Relaxed structures from a DFT study of Ru on Re's site at the I2 stacking fault on (0001) in Re (P63/mmc)

They can include metastable forms and reference structures, such as a clean host or a free molecule. Learned potentials proposed many of the starting structures, and made any amorphous part.

A guest at one site (Re143Ru), relaxed in r2SCAN:
144
Lattice="8.2762 -4.7783 0 0 9.5565 0 -1.3794 -0.7964 26.7764" pbc="T T T"
Re 6.894 -3.984 2.225
Re 2.756 -1.595 2.224
Re 5.514 -1.594 2.239
Re 1.377 0.795 2.243
Re 4.135 0.795 2.225
Re 6.894 0.795 2.225
Re -0.003 3.184 2.224
Re 2.756 3.184 2.225
Re 5.515 3.184 2.239
Re 1.377 5.572 2.239
Re 4.135 5.573 2.225
Re -0.003 7.962 2.225
Re 4.137 -2.389 4.458
Re 6.9 -2.389 4.458
Re 0 0 4.454
Re 2.763 0 4.455
Re 5.519 0.004 4.458
Re 1.381 2.393 4.455
Re 4.139 2.39 4.458
Re 6.901 2.389 4.458
Re 0 4.777 4.458
Re 2.763 4.778 4.458
Re 5.52 4.782 4.458
Re 1.381 7.17 4.458
Re 6.896 -3.982 6.701
Re 2.755 -1.594 6.701
Re 5.513 -1.593 6.682
Re 1.376 0.795 6.677
Re 4.134 0.797 6.701
Re 6.895 0.795 6.7
Re -0.003 3.183 6.701
Re 2.757 3.182 6.701
Re 5.517 3.185 6.683
Re 1.377 5.571 6.682
Re 4.136 5.573 6.7
Re 0 7.963 6.701
Re 4.139 -2.387 8.91
Re 6.892 -2.383 8.91
Re 0.007 0.004 8.916
Re 2.756 0.004 8.915
Re 5.517 0.002 8.91
Re 1.382 2.385 8.915
Re 4.148 2.395 8.91
Re 6.901 2.391 8.91
Re 0.002 4.778 8.91
Re 2.761 4.777 8.91
Re 5.522 4.781 8.91
Re 1.382 7.16 8.91
Re 6.912 -3.986 11.154
Re 2.752 -1.578 11.154
Re 5.519 -1.594 11.166
Ru 1.379 0.796 11.153
Re 4.121 0.793 11.154
Re 6.896 0.796 11.154
Re 0.01 3.172 11.154
Re 2.747 3.173 11.154
Re 5.514 3.184 11.166
Re 1.379 5.577 11.166
Re 4.137 5.574 11.154
Re 0.005 7.979 11.154
Re 5.52 -3.189 13.374
Re 1.379 -0.785 13.364
Re 4.143 -0.799 13.378
Re 6.901 -0.797 13.375
Re 0.01 1.587 13.364
Re 2.75 1.588 13.364
Re 5.516 1.589 13.374
Re 1.38 3.988 13.378
Re 4.134 3.982 13.374
Re 6.892 3.979 13.378
Re -0.002 6.375 13.374
Re 2.76 6.375 13.375
Re 4.133 -2.391 15.622
Re 6.893 -2.39 15.629
Re -0.004 -0.002 15.623
Re 2.757 -0.002 15.626
Re 5.514 0 15.625
Re 1.377 2.389 15.626
Re 4.137 2.388 15.626
Re 6.897 2.388 15.626
Re -0.004 4.775 15.622
Re 2.757 4.775 15.625
Re 5.516 4.779 15.626
Re 1.377 7.165 15.629
Re 5.519 -3.183 17.842
Re 1.381 -0.795 17.841
Re 4.14 -0.795 17.84
Re 6.899 -0.795 17.842
Re 0.002 1.594 17.841
Re 2.761 1.594 17.84
Re 5.519 1.595 17.842
Re 1.381 3.983 17.84
Re 4.141 3.982 17.842
Re 6.9 3.984 17.84
Re 0.003 6.371 17.842
Re 2.761 6.372 17.842
Re 4.136 -2.39 20.085
Re 6.895 -2.39 20.077
Re -0.002 -0.001 20.085
Re 2.757 -0.001 20.077
Re 5.516 -0.001 20.078
Re 1.378 2.388 20.077
Re 4.136 2.388 20.084
Re 6.895 2.388 20.078
Re -0.002 4.777 20.085
Re 2.757 4.778 20.078
Re 5.516 4.777 20.078
Re 1.378 7.167 20.077
Re 5.521 -3.184 22.306
Re 1.383 -0.795 22.306
Re 4.141 -0.793 22.306
Re 6.899 -0.795 22.307
Re 0.003 1.596 22.306
Re 2.761 1.594 22.306
Re 5.522 1.594 22.306
Re 1.384 3.983 22.306
Re 4.142 3.985 22.306
Re 6.899 3.983 22.306
Re 0.003 6.374 22.306
Re 2.761 6.372 22.307
Re 4.135 -2.391 24.535
Re 6.894 -2.391 24.547
Re -0.003 -0.002 24.535
Re 2.756 -0.002 24.547
Re 5.514 -0.002 24.546
Re 1.376 2.387 24.547
Re 4.135 2.387 24.536
Re 6.894 2.387 24.546
Re -0.003 4.777 24.535
Re 2.756 4.776 24.546
Re 5.514 4.777 24.546
Re 1.377 7.166 24.547
Re 2.763 -3.183 26.77
Re 5.519 -3.183 26.77
Re -1.375 -0.794 26.771
Re 1.382 -0.794 26.771
Re 4.142 -0.796 26.77
Re 0.003 1.593 26.771
Re 2.763 1.595 26.77
Re 5.519 1.595 26.77
Re -1.375 3.985 26.77
Re 1.381 3.985 26.77
Re 4.141 3.982 26.77
Re 0.003 6.371 26.77

A guest at one site (Re143Ru), relaxed in r2SCAN:
144
Lattice="8.2762 -4.7783 0 0 9.5565 0 -1.3794 -0.7964 26.7764" pbc="T T T"
Re 4.142 -2.387 0.001
Re 0.003 0.002 0.003
Re 4.142 2.391 0.001
Re 0.004 4.78 0.001
Re 6.892 -3.982 2.232
Re 2.755 -1.594 2.235
Re 5.517 -1.594 2.233
Re 1.379 0.796 2.233
Re 4.135 0.793 2.232
Re 6.893 0.797 2.231
Re -0.003 3.183 2.235
Re 2.754 3.184 2.232
Re 5.516 3.185 2.236
Re 1.378 5.575 2.233
Re 4.136 5.571 2.231
Re -0.003 7.96 2.232
Re 4.139 -2.388 4.448
Re 0.002 0.001 4.431
Re 4.14 2.39 4.448
Re 0.001 4.779 4.448
Re 6.9 -2.389 4.462
Re 2.759 0 4.461
Re 5.519 0.001 4.457
Re 1.38 2.389 4.461
Re 6.899 2.392 4.461
Re 2.761 4.779 4.457
Re 5.521 4.778 4.461
Re 1.381 7.17 4.462
Re 6.9 -3.987 6.716
Re 2.762 -1.597 6.692
Re 5.517 -1.596 6.692
Re 1.371 0.791 6.716
Re 4.134 0.793 6.693
Re 6.895 0.797 6.694
Re -0.002 3.191 6.692
Re 2.754 3.183 6.693
Re 5.509 3.181 6.692
Re 1.377 5.576 6.692
Re 4.138 5.572 6.694
Re -0.003 7.97 6.716
Re 4.136 -2.386 8.91
Re 6.89 -2.399 8.901
Ru 0.002 0.001 8.905
Re 2.756 0.015 8.901
Re 5.52 0.001 8.905
Re 1.391 2.379 8.901
Re 4.144 2.392 8.91
Re 6.913 2.388 8.901
Re 0.002 4.775 8.91
Re 2.761 4.78 8.905
Re 5.524 4.793 8.901
Re 1.367 7.166 8.901
Re 6.905 -3.987 11.142
Re 1.37 0.791 11.142
Re -0.001 7.973 11.142
Re 2.76 -1.594 11.16
Re 5.518 -1.593 11.157
Re 4.136 0.794 11.158
Re 6.896 0.797 11.157
Re 0 3.187 11.16
Re 2.756 3.185 11.158
Re 5.514 3.183 11.16
Re 1.379 5.575 11.157
Re 4.138 5.573 11.157
Re 5.517 -3.186 13.374
Re 1.38 -0.796 13.372
Re 4.138 -0.796 13.375
Re 6.897 -0.797 13.373
Re 0.001 1.594 13.372
Re 2.76 1.593 13.374
Re 5.518 1.593 13.375
Re 1.379 3.981 13.375
Re 4.139 3.982 13.375
Re 6.896 3.982 13.371
Re 0 6.371 13.374
Re 2.758 6.371 13.373
Re 4.135 -2.391 15.624
Re 6.894 -2.391 15.625
Re -0.003 -0.002 15.623
Re 2.755 -0.001 15.625
Re 5.515 -0.002 15.626
Re 1.377 2.386 15.625
Re 4.135 2.388 15.623
Re 6.895 2.389 15.625
Re -0.003 4.776 15.624
Re 2.756 4.777 15.626
Re 5.516 4.777 15.625
Re 1.376 7.166 15.625
Re 5.519 -3.184 17.841
Re 1.382 -0.795 17.841
Re 4.14 -0.795 17.843
Re 6.899 -0.796 17.846
Re 0.002 1.594 17.841
Re 2.761 1.594 17.847
Re 5.519 1.594 17.841
Re 1.381 3.983 17.843
Re 4.14 3.983 17.841
Re 6.899 3.983 17.846
Re 0.002 6.372 17.841
Re 2.76 6.372 17.846
Re 4.137 -2.39 20.081
Re 6.895 -2.391 20.08
Re -0.001 0 20.08
Re 2.757 -0.001 20.08
Re 5.515 0 20.08
Re 1.377 2.388 20.08
Re 4.138 2.389 20.082
Re 6.896 2.388 20.08
Re -0.001 4.777 20.081
Re 2.757 4.776 20.08
Re 5.516 4.778 20.08
Re 1.377 7.167 20.08
Re 5.521 -3.184 22.31
Re 1.383 -0.794 22.31
Re 4.142 -0.794 22.309
Re 6.9 -0.794 22.302
Re 0.003 1.595 22.31
Re 2.762 1.595 22.303
Re 5.521 1.595 22.31
Re 1.383 3.984 22.309
Re 4.142 3.984 22.31
Re 6.9 3.984 22.299
Re 0.003 6.373 22.31
Re 2.762 6.373 22.302
Re 4.134 -2.391 24.543
Re 6.894 -2.389 24.544
Re -0.003 -0.002 24.547
Re 2.756 0 24.545
Re 5.516 -0.002 24.545
Re 1.378 2.387 24.545
Re 4.134 2.387 24.543
Re 6.894 2.389 24.547
Re -0.004 4.776 24.543
Re 2.756 4.778 24.545
Re 5.516 4.776 24.547
Re 1.378 7.165 24.544
Re 5.521 -3.183 26.765
Re 1.383 -0.794 26.764
Re 4.142 -0.795 26.768
Re 0.004 1.595 26.764
Re 5.521 1.595 26.765
Re 1.383 3.984 26.768
Re 4.141 3.984 26.765
Re 0.004 6.373 26.765

A guest at one site (Re143Ru), relaxed in r2SCAN:
144
Lattice="8.2762 -4.7783 0 0 9.5565 0 -1.3794 -0.7964 26.7764" pbc="T T T"
Re 6.9 -2.387 -0.003
Re 4.141 2.391 -0.003
Re 1.383 7.17 -0.003
Re 6.895 -3.983 2.238
Re 2.754 -1.594 2.238
Re 5.514 -1.594 2.224
Re 1.376 0.794 2.22
Re 4.134 0.795 2.238
Re 6.894 0.795 2.233
Re -0.003 3.182 2.238
Re 2.756 3.182 2.238
Re 5.515 3.184 2.223
Re 1.376 5.572 2.224
Re 4.135 5.573 2.233
Re -0.002 7.963 2.238
Re 4.138 -2.387 4.457
Re 6.894 -2.386 4.452
Re 0.007 0.004 4.47
Re 2.755 0.004 4.469
Re 5.516 0.002 4.457
Re 1.381 2.384 4.469
Re 4.145 2.393 4.453
Re 6.901 2.392 4.457
Re 0.002 4.777 4.457
Re 2.76 4.776 4.457
Re 5.522 4.78 4.457
Re 1.381 7.163 4.452
Re 6.903 -3.995 6.69
Re 2.762 -1.58 6.689
Re 5.519 -1.596 6.694
Ru 1.377 0.795 6.699
Re 4.127 0.783 6.689
Re 6.895 0.795 6.688
Re 0.012 3.182 6.689
Re 2.742 3.183 6.689
Re 5.511 3.182 6.694
Re 1.377 5.578 6.694
Re 4.136 5.573 6.688
Re -0.008 7.976 6.69
Re 4.139 -2.387 8.904
Re 6.897 -2.386 8.908
Re 0.004 0.002 8.89
Re 2.759 0.002 8.891
Re 5.519 0.002 8.904
Re 1.382 2.388 8.891
Re 4.143 2.392 8.908
Re 6.901 2.391 8.905
Re 0.002 4.778 8.904
Re 2.761 4.778 8.904
Re 5.521 4.781 8.905
Re 1.382 7.166 8.908
Re 6.898 -3.982 11.152
Re 2.757 -1.591 11.152
Re 5.518 -1.593 11.154
Re 1.379 0.796 11.166
Re 4.136 0.797 11.152
Re 6.897 0.796 11.157
Re 0 3.184 11.152
Re 2.758 3.183 11.152
Re 5.516 3.185 11.154
Re 1.379 5.575 11.154
Re 4.138 5.574 11.157
Re 0.001 7.965 11.152
Re 5.519 -3.185 13.374
Re 1.379 -0.796 13.374
Re 4.138 -0.796 13.372
Re 6.898 -0.797 13.373
Re 0 1.593 13.374
Re 2.759 1.593 13.374
Re 5.517 1.593 13.374
Re 1.38 3.982 13.372
Re 4.138 3.981 13.374
Re 6.897 3.982 13.372
Re 0.001 6.372 13.374
Re 2.759 6.372 13.373
Re 4.136 -2.391 15.628
Re 6.894 -2.391 15.626
Re -0.002 -0.001 15.628
Re 2.756 -0.001 15.624
Re 5.515 -0.002 15.626
Re 1.377 2.388 15.624
Re 4.135 2.388 15.628
Re 6.894 2.388 15.625
Re -0.002 4.777 15.628
Re 2.756 4.777 15.626
Re 5.515 4.776 15.625
Re 1.377 7.166 15.626
Re 5.52 -3.185 17.843
Re 1.382 -0.795 17.842
Re 4.141 -0.794 17.843
Re 6.899 -0.795 17.843
Re 0.002 1.594 17.842
Re 2.761 1.594 17.844
Re 5.52 1.594 17.843
Re 1.382 3.983 17.843
Re 4.14 3.984 17.843
Re 6.899 3.983 17.842
Re 0.002 6.373 17.843
Re 2.761 6.372 17.843
Re 4.136 -2.39 20.077
Re 6.895 -2.39 20.084
Re -0.001 -0.001 20.076
Re 2.757 -0.001 20.084
Re 5.515 -0.001 20.083
Re 1.378 2.388 20.084
Re 4.137 2.388 20.078
Re 6.895 2.388 20.084
Re -0.002 4.777 20.077
Re 2.757 4.777 20.083
Re 5.516 4.777 20.084
Re 1.378 7.167 20.084
Re 5.52 -3.183 22.307
Re 1.382 -0.794 22.309
Re 4.141 -0.796 22.309
Re 6.901 -0.794 22.308
Re 0.003 1.594 22.309
Re 2.763 1.595 22.307
Re 5.52 1.595 22.309
Re 1.382 3.984 22.309
Re 4.141 3.983 22.309
Re 6.901 3.984 22.31
Re 0.003 6.372 22.307
Re 2.763 6.373 22.308
Re 6.894 -2.391 24.541
Re 2.756 -0.002 24.541
Re 5.515 -0.002 24.542
Re 1.376 2.388 24.541
Re 6.893 2.387 24.542
Re 2.756 4.777 24.542
Re 5.514 4.776 24.542
Re 1.376 7.166 24.541
Re 4.136 -2.391 24.55
Re -0.003 -0.002 24.557
Re 4.135 2.387 24.55
Re -0.003 4.777 24.55
Re 2.759 -3.184 26.773
Re -1.378 -0.795 26.77
Re 1.384 -0.795 26.77
Re 4.141 -0.792 26.773
Re 0.003 1.596 26.77
Re 5.523 1.594 26.773
Re -1.378 3.982 26.773
Re 1.384 3.982 26.773
Re 4.142 3.986 26.773

A guest at one site (Re143Ru), relaxed in r2SCAN:
144
Lattice="8.2762 -4.7783 0 0 9.5565 0 -1.3794 -0.7964 26.7764" pbc="T T T"
Re 0.008 0.005 0.011
Re 2.757 0.004 0.01
Re 1.382 2.386 0.01
Re 6.903 -3.995 2.228
Re 2.761 -1.581 2.228
Re 5.518 -1.596 2.228
Ru 1.377 0.795 2.23
Re 4.127 0.784 2.228
Re 6.894 0.795 2.227
Re 0.011 3.181 2.228
Re 2.742 3.182 2.228
Re 5.511 3.182 2.228
Re 1.377 5.577 2.228
Re 4.135 5.573 2.227
Re -0.008 7.975 2.228
Re 0.007 0.004 4.435
Re 2.756 0.004 4.435
Re 1.381 2.385 4.435
Re 4.138 -2.387 4.452
Re 6.895 -2.386 4.455
Re 5.517 0.003 4.452
Re 4.144 2.393 4.455
Re 6.902 2.392 4.452
Re 0.002 4.777 4.452
Re 2.761 4.776 4.452
Re 5.522 4.781 4.452
Re 1.381 7.164 4.455
Re 6.896 -3.982 6.684
Re 2.755 -1.593 6.684
Re 5.515 -1.593 6.689
Re 1.377 0.795 6.701
Re 4.135 0.797 6.684
Re 6.895 0.795 6.687
Re -0.002 3.183 6.684
Re 2.757 3.182 6.684
Re 5.516 3.185 6.69
Re 1.378 5.573 6.689
Re 4.136 5.574 6.687
Re 0 7.963 6.684
Re 4.14 -2.388 8.904
Re 6.899 -2.387 8.902
Re 0.002 0.001 8.906
Re 2.762 0.001 8.905
Re 5.52 0.003 8.904
Re 1.382 2.392 8.905
Re 4.141 2.391 8.902
Re 6.901 2.391 8.903
Re 0.002 4.779 8.904
Re 2.762 4.779 8.904
Re 5.521 4.781 8.903
Re 1.382 7.169 8.902
Re 6.896 -3.982 11.158
Re 2.759 -1.592 11.158
Re 5.517 -1.592 11.155
Re 1.379 0.796 11.151
Re 4.139 0.796 11.158
Re 6.897 0.796 11.156
Re 0 3.186 11.158
Re 2.759 3.186 11.158
Re 5.518 3.186 11.155
Re 1.379 5.574 11.155
Re 4.138 5.575 11.156
Re 0 7.963 11.158
Re 5.517 -3.185 13.376
Re 1.379 -0.796 13.375
Re 4.138 -0.796 13.376
Re 6.897 -0.796 13.376
Re 0 1.592 13.375
Re 2.759 1.593 13.375
Re 5.518 1.593 13.376
Re 1.38 3.982 13.376
Re 4.139 3.982 13.376
Re 6.897 3.982 13.376
Re 0 6.371 13.376
Re 2.759 6.371 13.376
Re 4.135 -2.391 15.626
Re 6.894 -2.391 15.629
Re -0.002 -0.001 15.625
Re 2.756 -0.002 15.629
Re 5.515 -0.001 15.628
Re 1.377 2.387 15.629
Re 4.135 2.388 15.626
Re 6.894 2.388 15.629
Re -0.003 4.777 15.626
Re 2.756 4.776 15.628
Re 5.515 4.777 15.629
Re 1.377 7.166 15.629
Re 5.519 -3.184 17.845
Re 1.381 -0.795 17.847
Re 4.14 -0.796 17.846
Re 6.899 -0.795 17.846
Re 0.002 1.593 17.847
Re 2.761 1.594 17.845
Re 5.519 1.594 17.846
Re 1.381 3.983 17.846
Re 4.14 3.982 17.846
Re 6.899 3.983 17.847
Re 0.002 6.372 17.845
Re 2.761 6.372 17.846
Re 4.136 -2.39 20.085
Re 6.895 -2.39 20.081
Re -0.002 -0.001 20.09
Re 2.757 -0.001 20.081
Re 5.515 -0.001 20.082
Re 1.377 2.388 20.081
Re 4.136 2.388 20.086
Re 6.894 2.388 20.081
Re -0.002 4.777 20.085
Re 2.757 4.777 20.082
Re 5.515 4.777 20.081
Re 1.378 7.167 20.081
Re 5.52 -3.184 22.313
Re 1.383 -0.795 22.308
Re 4.14 -0.793 22.312
Re 6.899 -0.796 22.311
Re 0.003 1.595 22.308
Re 2.761 1.594 22.313
Re 5.522 1.594 22.311
Re 1.383 3.982 22.312
Re 4.142 3.985 22.311
Re 6.898 3.983 22.309
Re 0.003 6.372 22.313
Re 2.76 6.373 22.311
Re 4.134 -2.39 24.542
Re 6.893 -2.392 24.55
Re -0.003 -0.002 24.535
Re 5.514 -0.002 24.546
Re 4.135 2.388 24.542
Re -0.003 4.775 24.542
Re 2.756 4.776 24.546
Re 1.375 7.166 24.55
Re 2.754 -0.001 24.55
Re 1.376 2.385 24.55
Re 6.896 2.388 24.55
Re 5.516 4.778 24.55
Re 2.759 -3.183 26.772
Re 5.516 -3.181 26.767
Re 4.138 -0.793 26.772
Re 2.767 1.597 26.767
Re 5.523 1.596 26.772
Re -1.377 3.981 26.772
Re 1.382 3.981 26.772
Re 4.144 3.985 26.772
Re 0.003 6.368 26.767

A guest at one site (Re143Ru), relaxed in r2SCAN:
144
Lattice="8.2762 -4.7783 0 0 9.5565 0 -1.3794 -0.7964 26.7764" pbc="T T T"
Re 6.899 -3.986 2.21
Re 2.76 -1.597 2.23
Re 5.517 -1.595 2.225
Re 1.372 0.792 2.209
Re 4.133 0.793 2.225
Re 6.894 0.798 2.226
Re -0.003 3.189 2.23
Re 2.753 3.183 2.225
Re 5.51 3.181 2.23
Re 1.377 5.576 2.225
Re 4.138 5.572 2.226
Re -0.003 7.967 2.21
Re 6.9 -2.388 4.447
Re 2.759 0 4.447
Re 1.379 2.389 4.447
Re 6.899 2.392 4.447
Re 5.521 4.778 4.447
Re 1.382 7.17 4.447
Re 4.141 -2.388 4.454
Re 0.002 0.001 4.461
Re 5.519 0.002 4.451
Re 4.14 2.39 4.454
Re 0.002 4.78 4.454
Re 2.761 4.779 4.451
Re 6.894 -3.983 6.69
Re 2.757 -1.594 6.685
Re 5.517 -1.594 6.687
Re 1.379 0.796 6.689
Re 4.136 0.794 6.687
Re 6.894 0.797 6.687
Re -0.002 3.185 6.685
Re 2.755 3.185 6.687
Re 5.516 3.184 6.685
Re 1.378 5.575 6.687
Re 4.137 5.572 6.687
Re -0.002 7.962 6.69
Re 4.141 -2.387 8.904
Re 6.899 -2.387 8.907
Re 0.003 0.001 8.9
Re 2.762 0.002 8.907
Re 5.52 0.002 8.906
Re 1.383 2.391 8.907
Re 4.141 2.391 8.904
Re 6.9 2.39 8.907
Re 0.003 4.78 8.904
Re 2.761 4.78 8.906
Re 5.52 4.78 8.907
Re 1.382 7.169 8.907
Re 6.897 -3.982 11.156
Re 2.759 -1.593 11.158
Re 5.517 -1.593 11.157
Re 1.379 0.796 11.156
Re 4.138 0.797 11.157
Re 6.897 0.796 11.157
Re 0 3.185 11.158
Re 2.759 3.186 11.157
Re 5.517 3.185 11.158
Re 1.379 5.574 11.157
Re 4.138 5.575 11.157
Re 0 7.964 11.156
Re 5.517 -3.186 13.378
Re 1.379 -0.796 13.378
Re 4.138 -0.796 13.377
Re 6.897 -0.797 13.376
Re 0 1.593 13.378
Re 2.759 1.593 13.376
Re 5.517 1.593 13.378
Re 1.38 3.982 13.377
Re 4.138 3.982 13.378
Re 6.897 3.982 13.374
Re 0 6.371 13.378
Re 2.759 6.371 13.376
Re 4.135 -2.391 15.629
Re 6.894 -2.39 15.628
Re -0.003 -0.002 15.631
Re 2.756 -0.001 15.629
Re 5.515 -0.002 15.629
Re 1.377 2.387 15.629
Re 4.135 2.387 15.628
Re 6.894 2.388 15.63
Re -0.003 4.776 15.629
Re 2.756 4.777 15.629
Re 5.515 4.777 15.63
Re 1.377 7.166 15.628
Re 5.519 -3.185 17.844
Re 1.381 -0.795 17.843
Re 4.14 -0.796 17.846
Re 6.899 -0.795 17.849
Re 0.002 1.594 17.843
Re 2.761 1.594 17.849
Re 5.519 1.594 17.844
Re 1.381 3.983 17.846
Re 4.14 3.983 17.844
Re 0.002 6.372 17.844
Re 2.76 6.372 17.849
Re 6.899 3.983 17.854
Re 4.137 -2.39 20.085
Re 6.895 -2.39 20.087
Re -0.001 0 20.084
Re 2.756 -0.003 20.085
Re 5.514 0 20.085
Re 1.376 2.388 20.085
Re 4.137 2.388 20.087
Re 6.895 2.387 20.083
Re -0.001 4.778 20.085
Re 2.757 4.775 20.085
Re 5.514 4.778 20.083
Re 1.377 7.166 20.087
Re 5.522 -3.184 22.315
Re 1.381 -0.796 22.315
Re 4.141 -0.795 22.311
Re 6.899 -0.794 22.308
Re 0.001 1.594 22.315
Re 2.761 1.594 22.307
Re 5.52 1.596 22.315
Re 1.382 3.983 22.311
Re 4.143 3.982 22.315
Re 6.9 3.984 22.295
Re 0.003 6.374 22.315
Re 2.762 6.372 22.308
Re 4.138 -2.392 24.545
Re 6.894 -2.386 24.542
Re 2.753 -0.004 24.545
Re 5.514 0.001 24.545
Re 1.373 2.386 24.545
Re 4.13 2.385 24.542
Re -0.003 4.779 24.545
Re 2.758 4.775 24.545
Re 1.381 7.163 24.542
Re -0.009 -0.005 24.563
Re 6.894 2.393 24.563
Re 5.519 4.774 24.563
Re 2.758 -3.181 26.769
Re 5.516 -3.197 26.769
Ru -1.377 -0.795 26.768
Re 1.374 -0.783 26.768
Re 4.141 -0.795 26.77
Re 0.009 1.582 26.768
Re 2.766 1.597 26.77
Re 5.534 1.596 26.769
Re -1.376 3.979 26.769
Re 1.382 3.984 26.77
Re 4.149 3.995 26.769
Re -0.011 6.375 26.769
